Relaxed structures from a DFT study of an O vacancy holding one H in amorphous In-Ga oxide (In:Ga = 1:2)

They can include metastable forms and reference structures, such as a clean host or a free molecule. Learned potentials proposed many of the starting structures, and made any amorphous part.

A periodic cell (Ga48HIn24O107, charge +1), relaxed in r2SCAN:
180
Lattice="13.0356 0 0 0 13.0356 0 0 0 13.0356" pbc="T T T"
O 1.171 6.497 0.109
O 4.219 11.089 0.088
Ga 10.893 0.722 0.19
H 0.874 1.876 0.198
O 3.765 2.805 0.194
O 6.367 4.631 0.312
O 6.267 8.976 0.343
O 8.889 8.295 0.547
O 11.182 2.477 0.634
Ga 10.045 9.827 0.707
Ga 12.942 3.069 0.758
O 3.833 5.677 0.761
O 3.46 8.603 0.981
In 2.849 1.06 1.066
Ga 4.729 4.124 1.097
In 2.354 10.429 1.247
In 5.744 12.191 1.189
In 10.336 6.798 1.34
O 7.227 2.341 1.4
Ga 7.847 4.153 1.406
O 0.524 9.322 1.427
O 10.96 12.675 1.677
Ga 0.944 5.861 1.821
O 1.527 12.479 1.796
O 1.025 3.986 1.901
O 8.988 10.697 1.92
O 10.966 8.709 1.98
In 7.451 9.238 2.046
O 9.022 5.395 2.101
O 4.385 0.276 2.273
O 12.195 6.103 2.256
In 4.123 7.109 2.258
O 7.57 12.971 2.421
Ga 9.343 12.389 2.601
O 6.072 10.757 2.715
In 12.775 12.786 2.841
O 4.712 3.753 2.875
Ga 12.488 9.134 2.928
O 2.317 1.773 3.028
O 12.534 1.836 2.957
O 5.928 6.185 2.993
O 2.265 6.359 3.029
Ga 7.641 1.807 3.15
O 2.968 10.64 3.248
O 7.495 3.809 3.419
O 9.506 1.524 3.512
Ga 0.986 3.015 3.502
In 2.823 12.651 3.64
O 4.891 8.398 3.688
O 12.495 10.862 3.669
Ga 4.607 10.135 3.762
O 7.835 8.336 3.865
Ga 11.124 2.537 4.038
Ga 8.804 5.173 3.988
Ga 5.864 4.678 4.161
O 10.016 6.655 4.209
In 3.915 2.456 4.313
In 6.856 12.036 4.347
O 12.606 3.885 4.448
In 12.034 6.057 4.386
Ga 6.287 7.398 4.441
O 12.894 8.024 4.354
O 9.275 12.124 4.445
O 6.727 1.06 4.631
O 10.018 3.941 4.745
Ga 2.665 5.615 4.69
O 2.235 3.777 4.817
O 0.97 12.754 4.796
Ga 9.343 8.191 4.946
O 7.327 5.835 5.164
O 4.339 6.035 5.219
O 5.099 11.081 5.249
O 3.522 0.649 5.319
Ga 0.307 11.088 5.302
Ga 9.397 0.722 5.417
O 10.473 9.561 5.425
O 11.172 1.298 5.521
O 5.354 3.406 5.472
O 7.581 10.531 5.64
O 1.174 6.099 5.679
O 1.507 9.802 5.766
Ga 0.989 7.974 5.939
Ga 9.331 10.917 6.059
O 5.987 8.126 6.22
Ga 1.914 0.67 6.336
O 8.563 2.13 6.344
In 0.467 4.17 6.392
O 11.689 5.549 6.413
O 0.637 1.975 6.53
In 6.483 2.065 6.556
Ga 9.723 3.52 6.556
Ga 6.044 9.993 6.59
O 9.024 7.551 6.742
O 2.903 8.033 6.673
O 12.312 11.197 6.822
Ga 4.502 7.104 6.909
O 9.331 12.568 6.921
Ga 7.449 6.179 7.082
Ga 12.022 1.453 7.163
Ga 2.72 9.86 7.221
O 8.899 4.961 7.336
Ga 10.306 6.271 7.3
O 12.631 8.147 7.313
Ga 11.453 9.598 7.283
O 2.108 12.03 7.263
O 6.177 0.23 7.545
O 5.682 5.721 7.52
O 11.193 3.088 7.635
O 3.106 1.44 7.701
O 4.465 10.515 7.7
In 4.163 12.667 7.8
O 9.729 10.016 7.853
O 7.068 10.151 8.235
O 6.426 3.155 8.443
O 0.783 4.159 8.419
Ga 8.421 8.843 8.491
In 8.053 12.661 8.503
O 3.343 4.351 8.636
In 0.423 11.541 8.615
O 12.173 0.465 8.696
Ga 5.187 4.493 8.817
O 7.579 7.162 8.768
O 4.674 7.886 8.79
O 1.865 9.623 8.876
Ga 2.822 2.591 9.006
O 10.764 6.187 9.069
O 8.818 1.538 9.189
In 11.878 4.329 9.295
O 12.084 9.965 9.273
O 2.015 7.083 9.393
In 0.182 8.09 9.4
Ga 1.828 5.271 9.574
Ga 7.807 2.963 9.685
In 5.571 10.577 9.699
Ga 3.22 8.422 9.845
Ga 6.05 7.267 9.912
O 4.293 12.39 9.947
In 10.646 1.013 10.083
O 9.261 8.618 10.214
O 9.595 12.144 10.174
O 1.471 12.242 10.178
O 6.931 12.233 10.218
O 4.278 2.449 10.298
O 0.043 5.748 10.288
O 8.267 4.586 10.4
O 5.587 5.464 10.379
O 1.659 2.531 10.511
In 9.33 6.487 10.53
In 10.458 10.281 10.577
O 10.897 3.098 10.659
O 6.353 8.94 10.75
O 3.837 9.988 10.814
In 5.467 0.792 10.892
O 6.901 2.336 11.231
In 0.872 0.778 11.299
O 2.646 4.919 11.265
Ga 2.856 11.564 11.312
O 3.858 7.637 11.526
O 12.741 8.087 11.507
Ga 3.13 3.181 11.564
Ga 6.925 5.049 11.637
O 7.556 6.824 11.626
Ga 8.202 12.177 11.627
O 11.927 0.429 11.723
Ga 12.663 6.204 12.022
Ga 7.66 8.711 12.099
O 2.764 0.302 12.175
O 8.621 10.463 12.161
O 10.637 6.045 12.281
O 1.535 10.535 12.32
O 9.199 0.617 12.437
Ga 10.628 3.873 12.363
Ga 2.894 6.372 12.397
O 11.357 10.28 12.515
O 6.648 0.078 12.606
O 12.459 4.394 12.632
Ga 4.535 9.19 12.588
Ga 0.039 9.503 12.663
Ga 7.838 1.874 12.772
O 8.856 3.604 12.882

A periodic cell (Ga48HIn24O107, charge +1), relaxed in HSE06:
180
Lattice="13.0356 0 0 0 13.0356 0 0 0 13.0356" pbc="T T T"
Ga 10.933 0.498 0.138
H 0.928 2.014 0.079
O 1.13 6.427 0.118
O 4.171 11.104 0.098
O 3.775 2.821 0.201
O 6.413 4.621 0.292
O 6.192 8.986 0.363
O 11.286 2.234 0.574
Ga 12.927 3.103 0.731
O 8.8 8.303 0.65
Ga 10.015 9.786 0.706
O 3.874 5.702 0.754
O 3.413 8.639 1.032
In 2.847 1.089 1.061
Ga 4.756 4.141 1.083
In 5.701 12.175 1.188
In 2.308 10.466 1.265
O 7.195 2.311 1.409
Ga 7.871 4.108 1.397
In 10.343 6.816 1.362
O 0.492 9.339 1.401
O 10.976 12.592 1.706
O 8.932 10.724 1.847
O 1.508 12.527 1.8
O 0.97 4.002 1.905
Ga 0.907 5.877 1.851
O 10.933 8.738 2.014
O 9.052 5.361 2.073
In 7.422 9.251 2.069
O 4.373 0.293 2.251
O 12.195 6.174 2.319
In 4.106 7.125 2.258
O 7.558 12.966 2.439
Ga 9.33 12.364 2.598
O 6.047 10.766 2.712
O 4.734 3.755 2.857
Ga 12.476 9.159 2.921
In 12.772 12.807 2.863
O 2.308 1.821 3.002
O 12.516 1.841 2.998
O 5.904 6.196 3.007
O 2.265 6.357 3.017
Ga 7.642 1.791 3.154
O 2.962 10.698 3.244
O 7.507 3.812 3.394
O 9.5 1.544 3.513
Ga 0.952 3.03 3.503
In 2.821 12.705 3.623
O 4.879 8.412 3.675
O 12.55 10.878 3.666
Ga 4.58 10.144 3.76
O 7.814 8.349 3.882
Ga 8.813 5.176 3.966
Ga 11.109 2.547 4.061
Ga 5.888 4.67 4.134
O 9.999 6.666 4.191
In 3.877 2.522 4.306
In 6.842 12.031 4.341
In 12.022 6.105 4.414
Ga 6.269 7.405 4.441
O 12.895 8.068 4.36
O 9.288 12.136 4.436
O 12.589 3.908 4.462
O 6.837 1.034 4.692
Ga 2.641 5.639 4.688
O 2.213 3.806 4.801
O 10.004 3.95 4.756
O 0.99 12.784 4.79
Ga 9.34 8.197 4.942
O 7.328 5.838 5.157
O 4.31 6.036 5.229
O 5.098 11.077 5.241
O 3.514 0.713 5.28
Ga 0.364 11.109 5.29
Ga 9.334 0.753 5.404
O 5.382 3.39 5.438
O 10.459 9.581 5.384
O 11.124 1.319 5.534
O 7.571 10.544 5.623
O 1.147 6.125 5.66
O 1.548 9.825 5.78
Ga 0.987 8.003 5.93
Ga 9.318 10.944 6.03
O 5.953 8.13 6.205
Ga 1.936 0.706 6.326
O 8.55 2.164 6.379
In 0.44 4.207 6.391
O 11.676 5.588 6.414
O 0.643 1.999 6.518
In 6.48 2.083 6.584
Ga 9.722 3.535 6.564
Ga 6.044 9.993 6.577
O 2.883 8.022 6.681
O 9.07 7.568 6.753
O 12.338 11.228 6.78
Ga 4.481 7.094 6.886
O 9.25 12.595 6.896
Ga 12.026 1.484 7.129
Ga 7.44 6.153 7.07
Ga 11.451 9.652 7.224
Ga 2.749 9.84 7.233
O 8.898 4.974 7.336
O 12.639 8.212 7.305
O 2.106 12.075 7.261
Ga 10.307 6.262 7.354
O 5.666 5.725 7.521
O 6.136 0.284 7.609
O 11.199 3.105 7.633
O 3.133 1.448 7.696
O 4.467 10.532 7.7
O 9.734 10.07 7.783
In 4.14 12.665 7.863
O 7.056 10.096 8.212
O 0.775 4.194 8.397
Ga 8.466 8.823 8.396
O 6.456 3.191 8.481
In 8.024 12.693 8.5
O 12.175 0.47 8.642
In 0.409 11.634 8.579
O 3.359 4.343 8.679
O 7.572 7.164 8.705
Ga 5.196 4.511 8.835
O 4.63 7.88 8.781
O 1.925 9.625 8.895
Ga 2.866 2.583 9.015
O 10.786 6.081 9.108
O 8.822 1.526 9.217
O 12.1 10.069 9.238
In 11.9 4.266 9.326
In 0.26 8.267 9.346
O 1.956 7.061 9.413
Ga 1.792 5.251 9.619
Ga 7.825 2.962 9.739
In 5.582 10.523 9.695
Ga 6.065 7.286 9.801
Ga 3.205 8.381 9.88
In 10.656 0.915 10.033
O 9.402 8.572 10.022
O 4.31 12.361 9.979
O 1.505 12.25 10.147
O 9.585 12.101 10.163
O 6.934 12.179 10.205
O 4.3 2.404 10.317
O 5.642 5.519 10.369
O 1.681 2.506 10.493
O 8.332 4.567 10.491
O 0.066 5.514 10.456
In 10.462 10.246 10.547
In 9.448 6.538 10.609
O 10.973 2.943 10.653
O 6.375 8.879 10.729
O 3.86 9.973 10.833
In 5.5 0.755 10.877
O 6.943 2.241 11.247
In 0.884 0.759 11.287
O 2.698 4.889 11.27
Ga 2.871 11.567 11.323
O 12.933 8.135 11.416
Ga 3.145 3.144 11.565
Ga 6.959 5.127 11.638
O 3.757 7.65 11.573
Ga 8.199 12.096 11.611
O 11.951 0.28 11.656
O 7.685 6.835 11.679
Ga 12.611 6.275 12.033
O 8.608 10.363 12.091
O 2.744 0.32 12.188
Ga 7.582 8.675 12.171
O 10.751 6.549 12.318
O 1.521 10.604 12.337
Ga 10.617 3.521 12.376
Ga 2.853 6.33 12.414
O 9.193 0.486 12.486
O 11.324 10.215 12.491
O 6.642 0.006 12.607
Ga 4.458 9.196 12.62
Ga 0.048 9.526 12.625
Ga 7.82 1.751 12.814
O 12.146 4.475 12.825
O 8.897 3.445 12.936

A periodic cell (Ga48HIn24O107, net moment 1 μB), relaxed in r2SCAN:
180
Lattice="13.0356 0 0 0 13.0356 0 0 0 13.0356" pbc="T T T"
Ga 10.962 0.537 0.118
H 1.058 1.37 0.137
O 1.102 6.43 0.115
O 3.784 2.79 0.179
Ga 0.099 3.334 0.324
O 6.405 4.646 0.325
O 4.282 10.954 0.281
O 6.197 8.831 0.423
O 11.512 2.254 0.461
O 8.813 8.3 0.661
Ga 10.027 9.796 0.717
O 3.848 5.663 0.752
In 2.883 1.001 1.003
O 3.346 8.497 0.964
Ga 4.746 4.106 1.076
In 10.371 6.803 1.329
In 2.374 10.407 1.273
In 5.745 12.149 1.255
O 7.078 2.315 1.426
Ga 7.847 4.104 1.432
O 0.508 9.35 1.387
O 10.988 12.601 1.677
O 0.95 4.006 1.845
O 1.577 12.436 1.81
Ga 0.91 5.882 1.86
O 8.947 10.732 1.874
O 10.933 8.742 2.031
O 9.044 5.374 2.083
In 7.453 9.216 2.09
O 4.406 0.295 2.303
O 12.207 6.225 2.333
In 4.133 7.084 2.264
O 7.552 12.962 2.437
Ga 9.352 12.397 2.595
O 6.095 10.717 2.775
In 12.803 12.778 2.824
O 4.699 3.775 2.863
Ga 12.492 9.139 2.913
O 2.288 1.782 2.961
O 5.937 6.18 3.016
O 2.266 6.357 3.034
Ga 7.627 1.787 3.137
O 12.498 1.765 3.085
O 2.976 10.625 3.29
O 9.492 1.537 3.448
Ga 0.9 2.993 3.413
O 7.498 3.806 3.409
In 2.839 12.657 3.631
O 4.869 8.376 3.714
O 12.555 10.86 3.659
Ga 4.61 10.119 3.804
O 7.829 8.313 3.906
Ga 8.807 5.184 3.981
Ga 11.085 2.524 4.056
Ga 5.86 4.66 4.157
O 9.997 6.662 4.247
In 3.84 2.486 4.268
O 12.57 3.908 4.429
In 12.026 6.086 4.422
O 12.908 8.062 4.369
In 6.901 11.989 4.368
O 9.277 12.136 4.44
Ga 6.282 7.384 4.466
Ga 2.633 5.594 4.688
O 6.998 1.002 4.754
O 2.175 3.766 4.777
O 9.987 3.942 4.757
O 1.003 12.765 4.789
Ga 9.352 8.217 4.966
O 7.314 5.814 5.195
O 4.311 5.99 5.234
O 3.526 0.675 5.303
Ga 0.357 11.099 5.289
O 5.125 11.09 5.269
Ga 9.217 0.783 5.412
O 5.36 3.338 5.418
O 10.487 9.595 5.393
O 11.033 1.32 5.546
O 7.608 10.462 5.637
O 1.148 6.099 5.679
O 1.542 9.814 5.794
Ga 1.001 7.983 5.927
Ga 9.338 10.963 6.051
O 5.961 8.097 6.235
Ga 1.906 0.703 6.318
O 8.54 2.22 6.437
In 0.427 4.158 6.383
O 11.667 5.564 6.434
O 0.587 1.969 6.512
In 6.475 2.1 6.617
Ga 9.732 3.569 6.58
Ga 6.055 9.968 6.598
O 2.886 8.008 6.686
O 9.07 7.605 6.786
O 12.325 11.251 6.774
Ga 4.474 7.063 6.912
O 9.193 12.615 6.904
Ga 11.96 1.457 7.119
Ga 7.412 6.135 7.112
Ga 11.46 9.663 7.227
Ga 2.746 9.839 7.239
O 12.634 8.206 7.298
O 2.088 12.07 7.263
O 8.903 5.002 7.368
Ga 10.314 6.291 7.362
O 6.153 0.242 7.524
O 11.197 3.106 7.648
O 5.64 5.688 7.552
O 3.1 1.474 7.674
O 4.47 10.497 7.679
In 4.157 12.675 7.744
O 9.749 10.099 7.802
O 7.07 10.113 8.23
O 0.766 4.168 8.413
Ga 8.473 8.828 8.388
O 6.433 3.187 8.504
In 7.977 12.659 8.541
O 12.117 0.451 8.63
O 3.311 4.364 8.646
In 0.388 11.692 8.594
O 7.561 7.159 8.74
O 4.648 7.892 8.793
Ga 5.144 4.473 8.885
O 1.944 9.662 8.922
Ga 2.801 2.59 9.013
O 10.796 6.113 9.119
O 12.108 10.093 9.242
O 8.771 1.512 9.255
In 11.891 4.271 9.347
In 0.266 8.285 9.333
O 1.97 7.079 9.363
Ga 1.783 5.276 9.604
In 5.57 10.539 9.697
Ga 7.747 2.912 9.809
O 4.288 12.329 9.831
Ga 6.055 7.283 9.859
Ga 3.212 8.388 9.885
In 10.618 0.915 10.049
O 9.376 8.593 10.025
O 9.528 12.091 10.162
O 1.49 12.354 10.17
O 4.264 2.498 10.29
O 6.87 12.19 10.259
O 5.617 5.503 10.395
O 1.651 2.476 10.522
O 0.058 5.561 10.459
O 8.322 4.518 10.551
In 9.417 6.545 10.593
In 10.452 10.263 10.556
O 10.96 2.949 10.675
O 6.348 8.897 10.779
O 3.855 9.982 10.881
In 5.252 0.735 11.048
Ga 2.875 11.578 11.198
O 6.827 2.227 11.307
O 2.684 4.946 11.259
In 0.876 0.756 11.447
O 0.012 8.207 11.414
O 3.811 7.621 11.539
O 11.9 0.177 11.607
Ga 3.088 3.199 11.574
Ga 8.161 12.104 11.636
Ga 6.934 5.106 11.659
O 7.65 6.829 11.667
Ga 12.576 6.387 12.01
O 3.287 0.236 12.092
O 8.595 10.367 12.127
Ga 7.588 8.665 12.197
O 10.746 6.833 12.259
O 1.542 10.721 12.346
Ga 10.586 3.499 12.412
Ga 2.838 6.378 12.44
O 9.19 0.509 12.502
O 11.334 10.237 12.498
Ga 4.501 9.141 12.644
Ga 0.075 9.61 12.618
O 6.647 13.022 12.656
Ga 7.751 1.714 12.847
O 11.933 4.694 12.866
O 8.89 3.364 13.028

A periodic cell (Ga48HIn24O107, net moment 1 μB), relaxed in HSE06:
180
Lattice="13.0356 0 0 0 13.0356 0 0 0 13.0356" pbc="T T T"
Ga 10.965 0.526 0.119
H 1.068 1.274 0.123
O 1.101 6.423 0.118
O 3.754 2.801 0.188
Ga 0.098 3.34 0.314
O 6.411 4.621 0.307
O 4.271 10.945 0.322
O 6.204 8.857 0.411
O 11.532 2.237 0.451
O 8.814 8.303 0.667
Ga 10.034 9.784 0.706
O 3.861 5.672 0.751
In 2.885 0.994 0.994
O 3.349 8.508 1.001
Ga 4.744 4.108 1.066
In 10.368 6.806 1.334
In 2.368 10.411 1.292
In 5.733 12.146 1.256
O 7.108 2.296 1.425
Ga 7.861 4.088 1.413
O 0.505 9.365 1.392
O 10.995 12.613 1.689
O 0.925 4.005 1.845
O 1.572 12.442 1.821
Ga 0.894 5.876 1.858
O 8.963 10.728 1.861
O 10.946 8.739 2.019
O 9.045 5.371 2.067
In 7.464 9.227 2.079
O 4.398 0.293 2.288
O 12.2 6.227 2.338
In 4.109 7.079 2.278
O 7.565 12.95 2.446
Ga 9.362 12.381 2.602
O 4.718 3.755 2.846
O 6.11 10.72 2.765
In 12.808 12.78 2.833
O 2.285 1.795 2.941
Ga 12.491 9.152 2.917
O 5.906 6.173 3.022
O 2.255 6.339 3.027
Ga 7.646 1.771 3.135
O 12.494 1.755 3.12
O 2.993 10.655 3.294
Ga 0.887 2.994 3.411
O 7.511 3.803 3.389
O 9.499 1.536 3.463
In 2.837 12.679 3.623
O 4.871 8.382 3.697
O 12.572 10.867 3.671
Ga 4.622 10.125 3.788
O 7.824 8.31 3.887
Ga 8.813 5.181 3.968
Ga 11.079 2.52 4.077
Ga 5.881 4.638 4.128
O 9.991 6.666 4.23
In 3.819 2.511 4.254
O 12.56 3.917 4.433
In 12.017 6.103 4.42
Ga 6.277 7.384 4.448
O 12.908 8.07 4.369
In 6.919 11.977 4.363
O 9.287 12.132 4.444
Ga 2.61 5.596 4.69
O 7.041 0.983 4.764
O 2.162 3.771 4.759
O 9.975 3.939 4.763
O 1.012 12.772 4.792
Ga 9.341 8.213 4.962
O 7.313 5.815 5.175
O 4.279 5.993 5.242
O 3.508 0.708 5.28
Ga 0.377 11.111 5.301
O 5.151 11.085 5.253
Ga 9.192 0.783 5.417
O 5.372 3.323 5.387
O 10.476 9.589 5.397
O 11.006 1.337 5.575
O 7.614 10.45 5.626
O 1.129 6.105 5.671
O 1.547 9.82 5.818
Ga 0.989 7.99 5.936
Ga 9.332 10.959 6.055
O 5.945 8.097 6.213
Ga 1.911 0.724 6.318
In 0.394 4.18 6.382
O 11.659 5.601 6.422
O 0.589 1.986 6.523
O 8.522 2.217 6.459
In 6.463 2.104 6.615
Ga 9.715 3.559 6.58
Ga 6.057 9.965 6.584
O 2.867 7.997 6.699
O 9.071 7.6 6.777
O 12.334 11.253 6.776
Ga 4.463 7.063 6.885
O 9.146 12.607 6.902
Ga 11.962 1.485 7.124
Ga 7.41 6.142 7.09
Ga 11.464 9.672 7.219
O 8.888 5.002 7.347
O 12.649 8.232 7.321
Ga 2.756 9.813 7.255
O 2.068 12.109 7.281
Ga 10.296 6.276 7.367
O 6.132 0.269 7.541
O 5.639 5.706 7.545
O 11.195 3.132 7.642
O 3.125 1.476 7.672
O 4.464 10.51 7.662
O 9.757 10.095 7.795
In 4.145 12.672 7.771
O 7.055 10.083 8.216
O 0.742 4.22 8.396
Ga 8.479 8.828 8.38
O 6.418 3.196 8.511
In 7.962 12.705 8.546
O 12.103 0.469 8.629
In 0.376 11.732 8.594
O 3.318 4.353 8.672
O 7.565 7.163 8.715
O 4.632 7.897 8.787
Ga 5.15 4.502 8.878
O 1.979 9.66 8.945
Ga 2.856 2.573 9.027
O 10.765 6.074 9.122
O 8.768 1.522 9.27
In 0.294 8.337 9.342
O 12.123 10.126 9.252
In 11.889 4.269 9.353
O 1.955 7.085 9.403
Ga 1.769 5.278 9.608
In 5.579 10.53 9.692
Ga 7.726 2.912 9.822
Ga 6.06 7.299 9.81
O 4.301 12.32 9.835
Ga 3.221 8.385 9.907
O 9.412 8.587 9.998
In 10.61 0.912 10.051
O 9.533 12.091 10.162
O 6.881 12.169 10.248
O 1.48 12.347 10.192
O 4.27 2.474 10.325
O 5.627 5.536 10.384
O 1.665 2.462 10.502
O 0.052 5.527 10.482
In 10.456 10.267 10.548
O 8.302 4.513 10.562
In 9.44 6.559 10.611
O 10.967 2.939 10.67
O 6.374 8.883 10.749
O 3.886 9.99 10.899
In 5.254 0.709 11.066
Ga 2.877 11.573 11.212
O 6.834 2.173 11.305
O 2.683 4.939 11.259
In 0.854 0.773 11.426
O 0.004 8.208 11.411
O 11.893 0.186 11.598
Ga 3.077 3.193 11.577
O 3.783 7.64 11.569
Ga 8.165 12.088 11.63
Ga 6.933 5.141 11.656
O 7.692 6.833 11.685
Ga 12.579 6.384 12.009
O 3.332 0.213 12.106
O 8.604 10.352 12.109
Ga 7.585 8.667 12.191
O 10.756 6.828 12.275
Ga 10.597 3.477 12.408
Ga 2.835 6.363 12.441
O 1.557 10.699 12.356
O 9.193 0.486 12.508
O 11.336 10.229 12.486
Ga 0.079 9.607 12.62
Ga 4.487 9.149 12.675
O 6.654 12.984 12.659
Ga 7.761 1.691 12.845
O 11.924 4.684 12.866
O 8.906 3.336 13.024

A periodic cell (Ga48HIn24O107, charge -1), relaxed in r2SCAN:
180
Lattice="13.0356 0 0 0 13.0356 0 0 0 13.0356" pbc="T T T"
O 8.854 3.337 0.023
Ga 10.978 0.543 0.126
O 3.813 2.754 0.12
O 1.081 6.377 0.125
O 6.402 4.657 0.323
Ga 12.994 3.478 0.423
O 6.173 8.726 0.427
O 11.513 2.277 0.461
O 4.284 10.772 0.478
O 8.788 8.273 0.681
Ga 10.011 9.753 0.723
O 3.83 5.61 0.771
In 2.699 0.972 0.853
O 3.259 8.353 0.93
Ga 4.742 4.047 1.044
In 5.634 12.194 1.202
In 10.391 6.762 1.305
In 2.348 10.326 1.314
O 7.034 2.316 1.433
Ga 7.824 4.105 1.447
O 0.477 9.298 1.403
O 10.969 12.611 1.686
O 1.505 12.35 1.833
O 0.888 4.04 1.907
Ga 0.924 5.92 1.898
O 8.933 10.704 1.873
O 9.041 5.369 2.089
O 10.907 8.713 2.052
In 7.403 9.213 2.093
O 4.296 0.341 2.216
In 4.161 7.039 2.262
O 12.224 6.266 2.369
O 7.565 12.983 2.428
Ga 9.333 12.369 2.573
O 4.701 3.761 2.845
O 6.101 10.779 2.75
O 2.233 1.769 2.944
Ga 12.461 9.126 2.938
In 12.766 12.77 2.851
O 5.954 6.15 3.033
Ga 7.627 1.783 3.132
O 12.467 1.768 3.087
O 2.286 6.365 3.061
O 2.962 10.591 3.33
Ga 0.886 2.978 3.436
O 7.501 3.803 3.416
O 9.486 1.572 3.475
O 4.978 8.409 3.603
In 2.796 12.652 3.563
O 12.539 10.843 3.692
Ga 4.63 10.14 3.771
O 7.844 8.303 3.901
Ga 8.806 5.191 3.989
Ga 11.075 2.535 4.072
In 3.833 2.441 4.204
Ga 5.854 4.63 4.154
O 9.998 6.661 4.268
In 12.021 6.08 4.444
O 12.9 8.059 4.397
In 6.92 11.991 4.352
O 9.288 12.144 4.425
O 12.569 3.897 4.463
Ga 6.3 7.372 4.464
Ga 2.639 5.576 4.705
O 6.996 1.002 4.751
O 2.189 3.753 4.78
O 9.995 3.965 4.773
O 0.987 12.767 4.798
Ga 9.366 8.231 4.963
O 3.527 0.629 5.248
O 7.322 5.803 5.213
O 4.317 6.007 5.227
Ga 0.362 11.101 5.314
O 5.151 11.086 5.256
Ga 9.216 0.797 5.401
O 5.336 3.312 5.397
O 10.504 9.606 5.396
O 11.037 1.325 5.555
O 7.629 10.451 5.618
O 1.15 6.092 5.683
O 1.539 9.807 5.822
Ga 0.994 7.976 5.944
Ga 9.353 10.972 6.038
O 5.946 8.092 6.216
Ga 1.924 0.699 6.298
O 8.538 2.237 6.427
In 0.439 4.155 6.398
O 0.607 1.965 6.548
O 11.675 5.574 6.45
In 6.473 2.101 6.609
Ga 9.737 3.577 6.593
Ga 6.069 9.959 6.574
O 2.875 7.986 6.707
O 9.093 7.625 6.792
O 12.352 11.276 6.811
Ga 4.475 7.052 6.919
O 9.192 12.623 6.887
Ga 11.965 1.458 7.125
Ga 7.411 6.107 7.125
O 12.634 8.223 7.322
Ga 11.478 9.702 7.261
Ga 2.751 9.819 7.253
O 2.085 12.087 7.283
O 8.923 5.013 7.392
Ga 10.329 6.311 7.374
O 6.192 0.233 7.504
O 3.187 1.486 7.589
O 5.637 5.673 7.559
O 4.478 10.462 7.644
O 11.202 3.108 7.655
In 4.192 12.649 7.665
O 9.757 10.128 7.8
O 7.075 10.104 8.211
O 0.734 4.238 8.414
Ga 8.487 8.831 8.365
O 6.475 3.2 8.491
In 8.002 12.648 8.543
O 12.092 0.456 8.632
O 3.311 4.34 8.633
O 7.568 7.154 8.727
In 0.413 11.771 8.662
O 4.647 7.876 8.798
Ga 5.142 4.442 8.897
Ga 2.873 2.53 8.983
O 1.987 9.657 8.956
O 10.829 6.124 9.13
O 8.799 1.505 9.245
In 0.288 8.326 9.342
O 12.132 10.131 9.268
In 11.887 4.265 9.36
O 1.946 7.062 9.407
Ga 1.783 5.246 9.639
In 5.572 10.524 9.683
O 4.306 12.306 9.729
Ga 7.77 2.897 9.811
Ga 6.065 7.27 9.852
Ga 3.22 8.369 9.905
O 9.414 8.59 9.98
In 10.63 0.911 10.083
O 4.343 2.491 10.246
O 9.53 12.078 10.174
O 6.886 12.171 10.261
O 1.492 12.423 10.268
O 5.648 5.486 10.387
O 1.733 2.419 10.451
O 8.355 4.499 10.568
O 0.062 5.446 10.574
In 9.433 6.561 10.584
In 10.461 10.257 10.576
O 10.942 2.966 10.699
O 6.389 8.882 10.755
O 3.893 9.979 10.919
In 5.312 0.689 10.996
Ga 2.897 11.583 11.182
O 6.862 2.189 11.303
O 2.747 4.949 11.251
O 0.04 8.198 11.416
Ga 3.123 3.181 11.521
O 3.833 7.587 11.533
O 11.896 0.176 11.617
In 0.906 0.789 11.709
Ga 6.953 5.091 11.66
O 7.673 6.81 11.661
Ga 8.178 12.084 11.657
Ga 12.554 6.405 12.024
O 8.605 10.332 12.126
O 10.752 6.955 12.233
Ga 7.577 8.634 12.212
O 3.682 13.029 12.175
H 0.918 3.366 12.285
Ga 10.527 3.504 12.417
O 1.581 10.655 12.357
O 9.217 0.522 12.5
Ga 2.836 6.371 12.47
O 11.335 10.217 12.519
Ga 0.08 9.603 12.626
Ga 4.47 9.077 12.679
O 6.725 12.973 12.679
Ga 7.743 1.68 12.873
O 11.717 4.797 13.027
